Relaxed structures: AlBe on amorphous ZrO2

The learned potential PET-MAD made the oxide and the electrode by melting and quenching. DFT then relaxed the atoms toward forces of 0.1 eV/Å.

A periodic stack of oxide and electrode (Al49Be49O84Zr42), relaxed in r2SCAN:
224
Lattice="10.5 0 0 0 10.5 0 0 0 26.4111" pbc="T T T"
Zr 2.043 2.355 0.131
Zr 1.953 8.034 0.168
Zr 9.649 0.258 0.301
O 0.453 9.236 0.281
O 3.431 3.89 0.539
Zr 7.365 2.672 0.608
Zr 9.773 5.307 0.609
O 3.673 6.404 0.802
O 5.73 9.325 0.91
O 0.944 6.405 0.98
O 3.236 1.007 1.109
O 0.844 3.832 1.138
O 6.284 6.74 1.158
O 8.379 9.152 1.426
O 5.861 1.435 1.544
O 3.083 8.927 1.533
O 0.654 1.266 1.581
O 5.983 4.075 1.63
O 8.526 1.268 1.798
O 8.72 3.945 1.784
Zr 2.396 5.104 1.88
O 8.985 6.48 2.066
Zr 4.664 7.754 2.216
Zr 6.922 10.335 2.446
Zr 2.234 0.059 2.615
Zr 7.22 5.575 2.689
Zr 10.157 2.491 2.987
Zr 9.376 8.243 3.054
O 0.693 9.086 3.166
O 3.531 4.129 3.331
O 2.894 6.741 3.307
Zr 5.442 2.78 3.351
O 5.791 8.947 3.469
O 5.445 6.36 3.602
O 0.849 4.077 3.813
O 3.859 1.397 3.899
O 3.197 9.392 3.94
O 6.631 1.261 3.981
O 1.322 1.416 4.012
O 7.064 4.03 4.042
O 8.283 9.654 4.01
O 7.827 7.012 4.168
O 9.402 1.608 4.599
O 10.309 7.048 4.728
Zr 2.61 2.892 4.783
Zr 1.759 7.97 4.789
Zr 3.931 5.727 4.945
O 4.899 3.551 5.268
Be 8.828 6.718 5.322
Zr 6.279 7.92 5.293
Zr 7.774 0.487 5.548
Zr 3.792 10.353 5.585
O 3.896 7.826 5.73
Zr 0.514 5.145 5.763
O 8.778 5.246 5.946
O 1.711 9.766 5.927
Zr 0.536 0.928 6.037
O 5.81 10.03 5.955
Zr 6.779 4.107 6.134
O 2.639 4.533 6.072
O 0.741 2.972 6.155
O 5.71 5.995 6.201
O 2.964 1.573 6.384
O 7.386 2.227 6.583
O 9.386 0.093 6.823
Be 8.589 5.854 7.421
Al 8.282 8.3 7.38
Be 2.415 4.642 7.611
Al 3.79 7.943 7.57
Be 0.783 3.002 7.747
Al 1.33 7.098 7.803
Al 6.059 9.513 7.818
Be 2.898 1.926 7.902
Al 6.137 6.588 8.007
Be 7.33 2.13 8.155
Be 9.532 0.618 8.294
Al 5.022 3.436 8.765
Al 0.085 4.931 8.871
Be 9.621 7.139 8.916
Al 3.772 10.124 8.946
Be 0.987 1.308 8.981
Be 5.709 1.029 9.224
Be 9.441 2.598 9.174
Al 7.679 4.499 9.168
Be 2.438 3.39 9.326
Al 3.608 5.836 9.313
Al 0.207 9.364 9.603
Be 2.59 8.263 9.766
Be 3.835 1.708 10.042
Be 4.797 7.976 9.964
Be 0.998 6.83 10.148
Al 7.294 8.223 10.058
Al 7.894 0.537 10.151
Be 0.576 3.074 10.499
Be 10.167 1.093 10.729
Be 1.863 4.852 10.882
Al 2.1 0.269 11.271
Be 2.848 6.807 11.319
Al 9.295 7.089 11.303
Al 5.689 2.89 11.388
Al 5.504 10.382 11.371
Al 8.548 2.95 11.509
Al 7.066 5.388 11.547
Be 1.416 8.398 11.739
Al 2.864 2.839 11.84
Be 10.23 9.81 11.915
Be 0.843 6.261 12.14
Al 5.783 7.778 12.307
Al 4.444 5.354 12.457
Be 8.912 0.848 12.696
Al 8.041 9.121 12.826
Al 0.473 2.033 12.937
Al 3.689 9.303 13.141
Al 9.301 5.051 13.193
Be 10.386 7.986 13.225
Al 1.733 4.551 13.518
Al 6.485 1.554 13.615
Be 4.356 3.341 13.764
Al 2.239 7.157 13.802
Be 8.755 2.647 13.922
Al 1.028 10.024 13.883
Al 3.356 1.189 14.137
Be 4.777 7.327 14.414
Al 6.616 5.503 14.476
Be 8.84 7.219 14.606
Be 6.773 8.129 14.72
Be 3.828 5.375 14.88
Be 9.748 1.042 14.985
Al 0.061 3.399 15.339
Be 0.35 8.093 15.253
Al 5.482 10.147 15.487
Be 8.895 5.27 15.556
Be 2.561 9.777 15.706
Be 1.506 1.244 15.786
Al 2.8 3.291 15.796
Al 8.577 9.342 15.842
Al 5.433 2.923 15.91
Be 3.244 7.673 15.932
Al 1.253 5.86 16.113
Be 0.356 10.071 16.146
Be 7.585 6.864 16.246
Al 7.673 1.58 16.275
Be 3.592 1.03 16.668
Be 9.59 7.075 16.763
Al 5.497 7.657 16.968
Al 7.207 4.484 17.127
Al 1.022 8.325 17.533
Al 10.211 1.512 17.635
Be 3.969 9.471 17.559
Be 1.802 0.048 17.702
Al 9.805 4.428 17.699
Be 5.575 0.883 17.79
Be 2.081 2.037 17.847
Be 4.048 2.652 17.956
Al 4.848 4.882 18.137
Al 2.132 4.354 18.186
Al 3.156 6.901 18.185
Al 7.787 7.961 18.393
Al 7.868 0.194 18.551
Be 10.227 6.636 18.675
Be 3.676 0.667 18.879
Be 5.711 9.53 18.993
O 7.321 6.992 19.927
O 3.239 7.186 19.939
O 1.995 4.511 20.002
O 5.011 5.144 19.997
O 7.818 0.965 20.189
O 10.144 6.763 20.168
Zr 6.976 4.914 20.34
O 3.691 0.67 20.498
Zr 2.153 2.224 20.504
O 0.154 2.492 20.554
O 8.813 4.206 20.708
O 5.704 9.418 20.663
Zr 0.166 4.883 20.817
Zr 3.48 9.009 20.796
O 1.471 9.238 20.827
Zr 5.792 1.169 20.967
O 6.655 3.046 21.292
Zr 3.464 5.549 21.288
Zr 8.776 2.249 21.403
O 3.552 3.414 21.456
O 8.693 8.861 21.634
Zr 6.803 7.825 21.706
Zr 0.161 8.077 21.666
O 1.555 6.424 21.906
O 4.681 7.392 22.152
O 7.023 5.821 22.252
O 2.042 1.552 22.622
O 0.529 4.003 22.629
O 7.32 0.867 22.704
O 4.976 1.759 22.847
O 3.275 9.422 22.82
O 9.801 1.249 22.949
O 9.879 6.467 23.05
O 8.393 3.497 23.338
O 3.193 5.13 23.281
O 0.228 9.315 23.426
Zr 8.69 9.966 23.37
Zr 3.384 3.015 23.461
O 7.52 7.969 23.717
Zr 6.534 2.633 23.827
Zr 1.229 5.563 23.831
Zr 1.888 0.011 23.87
Zr 8.263 5.766 24.006
Zr 4.145 8.006 24.104
Zr 10.241 2.761 24.241
O 4.971 3.809 24.551
O 2.269 7.114 24.748
O 1.691 3.544 24.794
O 5.514 9.355 24.803
O 3.34 1.485 25.008
O 10.019 4.831 25.021
O 5.505 6.732 25.087
O 0.71 1.116 25.321
O 3.043 9.447 25.367
O 8.348 9.854 25.363
O 6.3 1.535 25.496
O 7.161 4.277 25.639
O 8.985 2.152 25.803
O 8.476 6.7 25.83
Zr 7.021 8.191 25.922
Zr 4.734 0.325 26.128
Zr 5.161 5.047 26.253

A periodic stack of oxide and electrode (Al49Be49O84Zr42), relaxed in r2SCAN:
224
Lattice="10.5 0 0 0 10.5 0 0 0 26.8828" pbc="T T T"
O 10.212 8.082 0.037
Zr 0.458 10.078 0.137
Zr 6.269 8.432 0.242
Zr 7.488 1.75 0.391
Zr 3.791 10.478 0.514
Zr 3.493 3.296 0.6
O 7.171 3.745 0.917
O 6.511 0.04 1.016
O 5.547 6.635 1.109
O 9.476 2.345 1.188
O 9.963 4.882 1.193
O 1.61 3.016 1.291
Zr 9.366 6.823 1.436
O 1.947 0.296 1.475
O 4.547 8.857 1.469
O 7.831 8.345 1.628
O 4.346 1.74 1.765
O 1.893 7.463 1.836
O 3.778 4.846 1.957
O 10.22 9.835 2.071
Zr 3.833 7.139 2.35
Zr 8.602 3.707 2.508
Zr 8.179 10.113 2.498
O 7.54 1.726 2.579
O 8.023 5.741 2.686
Zr 1.263 1.818 2.904
Zr 1.07 8.664 3.205
O 9.907 7.395 3.376
Zr 5.56 1.309 3.51
O 10.293 3.014 3.641
O 3.179 8.643 3.684
O 6.511 9.996 3.707
O 5.647 3.337 3.947
O 2.586 2.87 4.005
Zr 3.891 4.501 3.983
O 1.347 0.113 4.108
O 4.935 6.387 4.055
O 2.351 5.853 4.202
O 9.059 10.169 4.463
O 8.272 4.08 4.56
Zr 8.401 6.286 4.603
O 4.029 0.834 4.843
O 7.377 7.899 5.285
O 6.729 1.437 5.354
O 1.074 8.439 5.426
Zr 3.326 9.452 5.465
Zr 10.041 3.626 5.647
O 10.066 5.76 5.65
Zr 7.338 10.009 5.673
O 0.528 1.855 5.918
Zr 6.57 3.449 5.864
Zr 1.611 6.427 5.905
Zr 5.514 7.043 5.938
Zr 0.147 10.358 5.884
O 6.822 5.513 5.975
Zr 2.693 2.21 6.072
O 4.329 4.049 6.06
O 5.345 9.207 6.102
O 3.477 7.398 6.2
O 1.561 4.199 6.32
O 2.178 0.157 6.676
O 8.474 3.102 6.856
O 8.947 10.221 6.999
Be 4.336 3.886 7.617
Be 5.268 9.591 7.641
Al 5.072 1.569 7.909
Be 1.669 4.182 7.883
Be 2.838 0.306 8.109
Be 8.82 2.697 8.272
Be 9.403 0.139 8.445
Be 2.979 2.51 8.739
Al 0.64 1.866 8.925
Al 1.762 6.594 8.914
Al 6.948 0.036 9.063
Al 6.091 7.726 9.107
Al 3.549 8.826 9.155
Be 5.476 5.324 9.357
Be 3.305 4.626 9.476
Al 0.952 9.499 9.452
Be 5.042 3.27 9.61
Al 10.223 4.593 9.566
Be 8.648 1.528 10.002
Al 7.469 3.699 10.163
Be 3.856 6.69 10.235
Al 8.187 6.428 10.341
Al 4.494 0.936 10.417
Al 8.934 9.066 10.4
Be 0.262 7.371 10.752
Al 2.204 2.835 11.075
Be 5.82 6.665 11.297
Be 2.394 8.117 11.265
Al 1.786 5.512 11.351
Al 0.051 1.119 11.474
Al 6.826 0.045 11.671
Al 4.495 4.673 11.71
Al 4.822 8.802 11.652
Be 0.576 9.21 11.907
Be 8.296 1.986 12.061
Al 2.593 0.166 12.17
Al 9.937 3.86 12.174
Al 5.845 2.551 12.403
Be 3.611 6.786 12.366
Al 7.222 5.148 12.608
Be 8.987 10.195 12.72
Al 7.556 7.893 12.809
Be 1.279 7.276 12.87
Be 1.458 2.169 13.233
Be 5.425 6.748 13.475
Be 0.533 0.042 13.634
Al 9.731 6.124 13.614
Al 4.917 0.291 13.838
Be 7.391 1.082 13.798
Al 3.143 8.568 13.79
Be 7.711 3.179 13.872
Be 10.183 8.531 13.864
Al 9.749 1.995 14.128
Al 3.62 3.121 14.232
Al 1.108 4.273 14.419
Al 3.428 5.939 14.684
Be 5.949 2.36 14.943
Al 2.369 0.556 14.959
Al 5.853 4.859 15.057
Be 1.133 7.2 15.059
Al 8.685 10.052 15.147
Al 5.612 8.443 15.197
Be 8.02 1.861 15.681
Be 0.604 9.514 15.663
Al 8.382 4.334 15.814
Be 6.399 0.374 15.852
Al 9.184 7.532 15.866
Be 0.028 5.554 16.111
Al 2.995 8.547 16.382
Be 10.052 1.133 16.527
Al 4.219 1.581 16.53
Be 0.094 3.422 16.534
Al 2.678 3.818 16.811
Be 2.24 6.298 16.823
Be 7.28 8.913 16.934
Be 6.544 2.339 17.148
Be 4.429 5.93 17.186
Al 6.887 6.301 17.192
Be 8.073 0.59 17.529
Be 8.795 2.593 17.585
Al 1.622 0.347 17.669
Be 5.281 8.162 17.689
Al 9.762 9.349 17.743
Be 9.43 4.6 18
Be 0.925 5.076 17.956
Al 5.896 0.071 18.286
Be 7.351 4.052 18.314
Be 3.402 7.369 18.336
Al 4.904 3.712 18.514
Al 1.024 7.608 18.459
Al 0.902 2.904 18.792
Be 2.867 5.425 18.793
Al 3.595 9.632 18.894
Be 7.393 1.929 19.092
Al 9.87 0.886 19.267
Be 6.92 8.205 19.275
Be 7.765 5.722 19.465
Al 5.274 6.351 19.565
O 0.835 7.366 20.239
O 4.66 3.316 20.312
O 8.918 6.198 20.374
O 1.557 3.469 20.459
Zr 0.301 5.396 20.534
O 7.615 8.798 20.515
O 7.367 2.08 20.616
O 3.562 9.36 20.64
Zr 2.766 7.415 20.979
O 9.658 0.502 21.106
Zr 7.447 0.174 21.303
Zr 6.443 3.747 21.307
O 4.462 6.217 21.368
Zr 3.232 4.286 21.475
Zr 0.334 2.297 21.649
O 1.781 0.832 21.706
Zr 8.124 7.249 21.921
O 9.798 4.051 22.067
O 1.789 5.736 22.109
O 5.662 0.115 22.247
O 7.133 5.383 22.281
Zr 3.548 10.436 22.364
O 1.917 8.615 22.53
O 9.6 8.371 22.652
Zr 0.354 9.915 22.742
O 4.854 4.154 22.887
O 6.511 7.855 23.014
O 7.204 2.822 23.087
O 1.962 3.385 23.096
O 7.99 10.454 23.254
O 10.419 1.467 23.503
O 4.253 8.86 23.498
O 4.053 1.678 23.586
Zr 5.465 6.201 23.646
Zr 8.589 4.315 23.826
O 8.813 6.321 23.777
Zr 6.129 9.613 24.146
O 2.154 10.42 24.064
Zr 1.637 5.247 24.208
O 3.403 6.338 24.27
Zr 5.576 2.791 24.407
Zr 2.152 1.896 24.591
Zr 2.607 8.342 24.627
O 6.716 4.74 24.718
O 0.948 7.121 24.693
Zr 8.917 0.848 24.829
O 10.255 9.675 24.814
O 10.336 4.597 24.965
Zr 9.34 7.758 25.086
O 6.677 1.24 25.281
O 7.604 8.907 25.397
O 5.693 6.986 25.486
O 8.73 2.797 25.552
O 2.131 3.861 25.772
O 4.994 9.621 25.87
O 0.64 1.469 26.005
O 4.968 3.833 26.144
O 3.471 1.607 26.153
O 2.316 9.265 26.389
O 8.148 6.472 26.587
Zr 0.078 3.428 26.716
Zr 6.428 5.34 26.733
O 8.892 0.281 26.82

A periodic stack of oxide and electrode (Al49Be49O84Zr42), relaxed in r2SCAN:
224
Lattice="10.5 0 0 0 10.5 0 0 0 26.5951" pbc="T T T"
Zr 3.086 8.684 0.046
Zr 7.939 9.291 0.027
O 3.732 3.171 0.065
O 4.231 10.288 0.084
Zr 7.706 2.408 0.244
Zr 1.599 5.64 0.206
Zr 6.025 6.404 0.2
O 0.512 0.8 0.487
O 4.027 6.706 0.686
O 5.797 1.71 0.848
Zr 1.875 2.341 0.773
O 8.275 0.587 0.978
O 6.284 4.489 1.035
O 1.769 7.495 1.237
O 7.753 6.74 1.274
O 6.301 9.057 1.27
O 10.37 5.824 1.671
O 2.106 4.239 1.762
O 9.152 8.932 1.807
Zr 4.726 3.538 1.879
O 3.315 1.39 1.951
Zr 8.539 4.948 2.076
Zr 5.142 0.159 2.171
Zr 9.867 0.497 2.246
O 8.374 2.825 2.17
O 3.624 9.105 2.342
O 0.881 2.006 2.699
Zr 0.167 7.633 2.654
O 5.705 6.935 2.818
Zr 3.588 7.029 2.776
Zr 7.304 8.181 2.932
O 0.838 9.675 3.008
O 4.249 4.942 3.243
O 5.474 2.295 3.251
O 6.641 10.09 3.489
Zr 2.362 0.549 3.632
Zr 1.29 3.974 3.677
O 7.163 4.6 3.726
O 1.684 6.482 3.65
O 9.813 4.104 3.796
O 9 7.143 3.768
O 9.198 1.004 4.061
Zr 8.173 2.769 4.341
O 4.216 0.325 4.441
O 2.73 2.584 4.35
Zr 5.823 5.896 4.719
O 3.971 7.083 4.805
O 6.722 7.94 4.962
Zr 4.636 2.521 5.134
O 1.497 0.333 5.503
O 6.641 1.693 5.463
Zr 6.454 10.11 5.539
O 1.586 4.686 5.591
Zr 2.171 6.693 5.718
O 8.517 9.62 5.768
O 0.325 7.749 5.894
O 4.867 4.452 5.963
O 7.479 5.786 6.011
Zr 8.667 7.506 5.958
O 9.32 2.458 6.104
Zr 10.011 0.516 6.154
O 4.001 1.751 6.918
O 5.018 9.795 6.917
O 2.634 8.358 6.979
Zr 2.878 10.466 7.022
Al 1.3 4.239 7.304
Be 7.812 5.231 7.365
Al 4.265 5.096 7.642
Al 0.762 8.241 7.635
Al 9.38 3.351 7.7
Be 3.452 7.459 8.038
Al 4.549 2.358 8.547
Be 7.651 7.706 8.525
Al 5.734 9.336 8.514
Al 9.823 6.036 8.575
Be 1.776 6.072 8.564
Al 8.616 9.925 8.56
Be 0.575 10.322 8.576
Al 7.022 3.211 8.754
Al 1.06 2.123 8.863
Be 5.32 7.038 8.914
Be 2.767 3.943 9.152
Be 6.795 0.852 9.446
Be 9.081 1.88 9.57
Al 7.24 5.67 9.567
Be 2.388 10.42 9.708
Be 3.306 6.131 9.969
Be 4.585 0.392 10.173
Be 3.104 1.989 10.392
Al 1.188 8.237 10.403
Be 6.531 7.697 10.564
Al 4.104 8.519 10.568
Be 0.369 0.519 10.706
Be 8.696 4.054 10.719
Al 1.031 5.124 10.677
Al 8.886 8.023 10.727
Be 5.282 6.036 10.867
Be 8.66 0.234 10.991
Be 7.488 2.144 11.129
Be 6.417 4.015 11.133
Al 3.858 4.091 11.271
Be 9.573 2.17 11.647
Al 6.409 9.875 11.621
Be 7.248 5.966 11.836
Al 1.423 2.517 12.024
Al 2.369 10.365 12.082
Al 5.087 1.812 12.254
Al 3.295 6.636 12.375
Be 10.281 4.221 12.517
Be 5.722 7.391 12.556
Al 10.199 9.361 12.663
Be 5.462 5.151 12.821
Al 7.881 3.749 13.059
Al 9.167 6.643 13.124
Al 8.219 0.868 13.276
Al 4.202 9.014 13.575
Al 1.151 6.134 13.742
Be 10.11 2.368 13.752
Al 3.431 4.407 13.963
Be 6.922 6.086 13.978
Be 1.226 3.662 14.203
Al 1.983 1.337 14.322
Be 4.87 6.447 14.382
Al 1.675 9.096 14.615
Al 6.159 0.028 14.689
Be 6.283 8.064 14.692
Be 5.827 4.534 14.847
Al 4.856 2.392 14.978
Al 9.975 0.327 15.19
Be 9.966 8.138 15.23
Be 8.255 6.892 15.295
Al 8.092 4.517 15.692
Be 10.128 5.782 15.675
Be 2.624 3.127 15.882
Al 3.675 0.097 15.97
Be 1.699 5.104 15.951
Al 3.65 7.784 15.99
Al 0.068 3.177 16.139
Al 7.874 9.044 16.054
Be 1.165 7.188 16.174
Al 6.333 6.448 16.636
Al 4.098 4.964 16.688
Be 6.137 3.654 16.757
Be 5.832 1.165 16.926
Be 9.92 9.466 17.241
Be 4.266 2.628 17.356
Al 9.034 6.981 17.47
Be 10.07 1.255 17.602
Al 5.508 9.216 17.579
Be 0.48 5.555 17.736
Be 2.473 6.579 17.671
Al 1.871 1.665 17.806
Al 7.985 0.201 17.952
Al 8.127 2.973 18.012
Be 3.942 0.688 18.194
Be 4.6 6.944 18.391
Al 2.961 8.928 18.593
Al 0.635 7.741 18.746
Al 2.335 4.491 18.794
Al 0.084 3.24 19.005
Be 0.497 10.224 19.048
Be 3.553 2.485 19.356
Zr 5.954 1.377 19.604
O 7.671 0.186 19.737
O 7.342 2.981 19.722
O 5.079 6.532 19.859
Be 3.546 0.005 20.203
O 0.661 7.329 20.506
O 4.529 2.697 20.59
O 2.479 5.085 20.634
O 0.055 10.293 20.571
Zr 4.537 4.79 20.66
O 7.336 8.217 20.736
Zr 5.194 8.402 20.729
O 10.413 3.211 20.863
O 5.006 0.041 20.974
O 9.07 5.388 21.218
Zr 8.594 9.825 21.314
O 2.572 0.37 21.419
Zr 8.283 3.468 21.434
Zr 0.657 5.472 21.405
Zr 1.706 8.875 21.453
O 6.597 4.893 21.777
Zr 0.728 1.467 21.886
O 8.945 1.395 22.102
Zr 7.795 6.757 22.124
O 3.579 8.22 22.07
O 2.402 2.659 22.323
Zr 4.164 1.525 22.362
O 6.303 2.243 22.437
O 9.351 8.178 22.361
O 4.185 5.083 22.668
O 5.892 7.521 22.775
O 1.472 7.139 22.945
O 7.271 10.004 22.894
O 0.703 10.007 23.105
O 0.608 4.609 23.3
O 8.172 3.699 23.535
Zr 3.489 6.744 23.563
Zr 5.918 4.106 23.669
Zr 7.645 1.344 23.817
O 0.503 2.058 23.797
O 4.593 0.267 23.903
O 8.801 6.355 23.93
O 4.206 2.89 24.021
Zr 2.145 3.444 24.232
Zr 10.386 7.876 24.167
Zr 5.832 9.077 24.175
Zr 9.595 4.651 24.796
Zr 0.471 0.433 25.049
O 2.668 5.457 25
O 5.804 5.494 25.02
O 4.147 8.052 24.955
O 6.445 2.601 25.115
O 9.453 9.372 25.204
O 9.001 1.685 25.297
O 6.781 0.048 25.36
O 2.362 1.523 25.407
O 1.537 9.034 25.448
O 6.849 7.922 25.516
O 0.143 6.372 25.58
Zr 4.636 1.52 25.676
O 0.876 3.773 25.984
O 8.671 4.271 26.572

A periodic stack of oxide and electrode (Al49Be49O84Zr42), relaxed in r2SCAN:
224
Lattice="10.5 0 0 0 10.5 0 0 0 26.7289" pbc="T T T"
O 4.716 2.378 0.103
O 2.733 0.286 0.275
Zr 8.964 8.925 0.26
Zr 7.183 5.588 0.413
Zr 3.82 7.177 0.366
Zr 10.034 3.933 0.536
O 5.053 8.842 0.561
O 1.244 2.599 0.67
O 8.687 2.239 0.792
O 2.192 8.196 0.962
O 5.28 5.974 1.113
O 0.178 10.339 1.095
Zr 6.613 2.2 1.213
O 7.499 7.569 1.168
O 0.949 5.04 1.362
O 10.008 7.724 1.528
O 5.527 0.615 1.849
O 3.28 3.841 1.759
O 8.731 5.15 1.826
O 8.107 9.958 1.892
O 6.552 4.104 2.088
Zr 1.205 6.813 2.213
Zr 2.209 9.991 2.172
Zr 6.179 9.167 2.335
Zr 9.434 0.921 2.568
O 3.16 1.323 2.704
O 3.287 6.523 2.653
Zr 1.749 2.849 2.754
O 10.066 3.032 2.838
Zr 4.636 4.823 2.8
Zr 8.578 7.018 2.969
O 7.615 1.91 3.126
O 4.123 9.235 3.145
O 0.919 0.816 3.264
Zr 8.252 3.841 3.471
O 10.469 6.332 3.683
O 6.552 7.683 3.673
O 1.648 8.541 3.668
O 4.98 3.059 3.942
Zr 4.514 0.898 4.149
O 6.278 10.35 4.187
O 2.132 3.926 4.3
O 7.896 5.587 4.414
Zr 3.629 7.596 4.45
O 9.32 0.451 4.589
O 4.715 5.624 4.646
O 8.904 8.059 4.67
O 2.978 0.113 5.169
Zr 0.982 0.097 5.25
Zr 7.508 0.83 5.435
O 7.697 3.143 5.452
Zr 10.489 7.079 5.572
O 2.192 6.781 5.747
Zr 7.096 7.538 5.728
Zr 5.369 3.887 5.796
O 10.301 4.954 5.755
O 5.455 1.663 5.993
O 0.829 1.959 5.985
O 4.982 8.032 5.962
Zr 1.491 3.939 6.232
O 0.419 8.958 6.341
O 7.463 9.444 6.409
O 3.619 3.826 6.676
O 6.562 5.483 6.675
Zr 8.594 4.538 6.755
O 8.886 6.768 6.956
Be 2.52 6.91 7.242
Be 4.531 8.349 7.408
Be 5.628 1.305 7.528
Be 1.161 1.663 7.506
Be 7.017 10.018 7.776
Al 0.635 9.338 8.071
Al 3.141 2.879 8.175
Al 2.777 0.198 8.504
Al 6.423 5.658 8.484
Al 8.119 1.712 8.66
Al 10.317 3.404 8.752
Be 5.054 9.951 8.826
Al 8.924 6.726 8.872
Be 2.826 8.247 8.884
Al 1.538 5.535 8.997
Al 6.504 8.149 9.299
Al 5.963 3.205 9.364
Be 8.203 4.385 9.447
Be 4.475 1.438 9.453
Al 8.891 9.519 9.505
Al 4.161 5.971 9.659
Al 0.314 1.035 9.871
Be 0.567 7.902 9.968
Be 6.292 0.593 10.308
Be 3.636 3.366 10.35
Be 2.661 1.438 10.717
Be 1.399 3.312 10.749
Be 2.456 7.233 10.881
Be 1.944 9.69 10.974
Be 0.542 5.97 11.189
Be 8.715 5.604 11.282
Be 9.223 7.705 11.27
Al 4.978 8.998 11.343
Al 9.459 3.366 11.351
Be 2.694 5.01 11.394
Be 10.222 9.711 11.434
Be 4.815 1.978 11.496
Al 6.742 6.796 11.729
Al 5.188 4.379 11.83
Al 8.38 0.863 11.916
Be 4.12 6.504 12.096
Be 0.822 8.038 12.068
Be 2.917 2.954 12.263
Be 6.024 0.447 12.41
Al 0.761 1.81 12.606
Al 3.346 0.474 12.796
Be 1.164 4.292 12.769
Be 3.096 8.416 12.834
Be 1.968 6.388 12.866
Be 6.873 8.918 13.063
Be 1.115 9.893 13.215
Al 7.829 4.539 13.251
Al 10.025 6.203 13.392
Be 5.357 7.545 13.463
Al 6.137 2.55 13.622
Al 9.241 9.027 13.586
Be 4.935 9.552 13.813
Al 3.444 4.658 13.892
Be 1.369 7.887 14.189
Al 7.149 0.241 14.469
Al 10.095 3.748 14.715
Be 2.756 9.482 14.735
Al 9.672 1.145 14.789
Al 6.095 5.711 14.912
Al 1.927 1.221 15.036
Be 1.562 5.816 14.992
Al 3.622 7.127 14.977
Be 8.561 5.533 15.265
Be 0.571 9.549 15.389
Al 6.064 8.353 15.68
Al 9.899 7.37 15.846
Al 4.629 0.336 15.937
Al 4.713 3.36 15.884
Be 6.497 1.901 15.958
Al 1.967 3.613 16.058
Be 1.783 7.888 16.317
Al 8.524 9.691 16.523
Al 7.521 3.84 16.813
Be 0.435 0.575 16.855
Be 7.486 6.493 16.867
Be 2.264 9.94 17.017
Al 10.085 2.71 17.265
Be 3.894 7.995 17.331
Be 0.177 9.022 17.439
Al 5.08 5.631 17.519
Al 2.229 5.873 17.579
Al 9.661 5.343 17.663
Be 3.479 3.886 17.832
Al 6.716 0.768 18.213
Al 2.522 1.752 18.243
Be 1.94 8.142 18.487
Al 4.297 10.099 18.479
Al 9.458 0.462 18.581
Al 8.75 7.771 18.594
Be 7.238 5.356 18.694
Al 6.037 7.903 18.663
Al 5.513 3.133 18.803
Be 8.29 2.601 19.235
O 2.17 2.283 20.046
O 1.708 8.011 20.031
O 10.271 10.336 20.054
O 7.481 5.599 20.187
O 4.122 9.653 20.238
Zr 2.259 4.322 20.317
O 0.374 4.731 20.541
O 5.586 7.572 20.493
O 5.261 3.498 20.645
O 3.601 5.853 20.698
O 8.509 2.891 20.814
Zr 10.364 8.302 20.79
Zr 3.18 0.83 21.019
Zr 5.656 5.532 21.088
Zr 3.426 7.839 21.107
O 7.505 0.53 21.252
Zr 9.088 4.998 21.305
Zr 6.069 9.608 21.252
Zr 9.594 1.013 21.54
O 5.033 0.985 21.832
Zr 6.607 2.347 21.769
O 2.313 9.882 22.043
O 0.712 1.884 22.281
O 9.643 6.809 22.277
O 9.916 9.546 22.324
O 6.983 4.518 22.376
O 2.405 4.27 22.551
O 4.646 8.717 22.611
O 2.359 7.356 22.889
O 7.177 8.739 22.866
O 5.059 6.066 23.088
O 9.578 4.322 23.229
O 8.71 1.017 23.477
Zr 0.914 3.313 23.601
O 6.643 2.5 23.809
Zr 2.847 9.188 23.857
Zr 3.117 5.732 24.022
Zr 8.809 9.484 23.972
Zr 6.13 4.482 24.266
Zr 9.905 6.136 24.3
Zr 5.848 8.125 24.332
O 4.26 4.055 24.639
O 1.136 5.305 24.592
O 4.594 9.97 24.742
O 1.327 10.063 24.724
O 2.123 2.349 24.981
O 3.833 7.565 25.031
O 9.782 8.022 25.107
Zr 8.132 1.942 25.217
O 6.552 6.296 25.251
O 10.104 2.714 25.385
O 7.349 8.915 25.436
O 9.304 0.132 25.735
O 9.137 5.38 26.031
Zr 0.828 0.905 26.072
O 7.043 3.737 26.082
O 3.046 5.504 26.22
O 6.731 0.954 26.266
Zr 3.118 3.458 26.433
Zr 4.719 0.296 26.54
